Crystal record: Rb4OCl2 (I4/mmm)

This crystal was built from Na4OCl2 (I4/mmm; itself a constructed crystal) by replacing Na by Rb.

Method
PBEsol: plane-wave DFT (VASP), gave the structure
HSE06: hybrid DFT (Quantum ESPRESSO), at the PBEsol geometry
SevenNet-l3i5: machine-learned potential, relaxed for itself

Computing times, on virtual CPUs of a shared AMD EPYC server
Method | k-points | One run
PBEsol (VASP) | 5×5×5 | not given
r2SCAN (Quantum ESPRESSO) | 5×5×5 | 4.7 min on 8 CPUs
HSE06 (Quantum ESPRESSO) | 3×3×3 | 9.4 min on 16 CPUs
DD-RSH-CAM (VASP) | 3×3×3 | not given
SevenNet-l3i5 | n/a | under 1 s on 1 CPU
One run is the wall time to compute the 7-atom cell from scratch, at fixed geometry with those k-points, plus any analysis of its bands, orbitals and charges, which differs between methods. One run of DD-RSH-CAM (VASP) leaves out the run for its permittivity.

A machine-learned potential finds that this structure, once disturbed, distorts and gains at least 15 meV per atom.

Structure
data_Rb4OCl2
_symmetry_space_group_name_H-M 'I4/mmm'
_symmetry_Int_Tables_number 139
_cell_length_a 5.359
_cell_length_b 5.359
_cell_length_c 16.444
_cell_angle_alpha 90
_cell_angle_beta 90
_cell_angle_gamma 90
loop_
_atom_site_label
_atom_site_fract_x
_atom_site_fract_y
_atom_site_fract_z
O1 0 0 0
Rb1 0 0.5 0
Rb2 0 0 0.1602
Cl1 0 0 0.3608

Properties
Property | PBEsol | HSE06 | SevenNet-l3i5
Band gap (eV) | 0.55 | 1.65 | n/a
Formation energy (eV/atom) | −1.531 | n/a | −1.524
Volume per atom (Å³) | 33.74 | n/a | 35.61
Bulk modulus (GPa) | 16 | n/a | 16
Harmonic-mean electron mass (m_e) | 0.415 | n/a | n/a
Shear modulus (GPa) | 8 | n/a | 7

In PBEsol the gap is direct; the valence edge is mainly O p. The hybrid DD-RSH-CAM in the program VASP disagrees on the band gap, giving 3.74 eV. Local-orbital LDA in the program SIESTA disagrees on the volume per atom, giving 31.00 Å³.

Stability
At 0 K, PBEsol finds it unstable, with imaginary vibration at the zone centre (down to 25i cm⁻¹).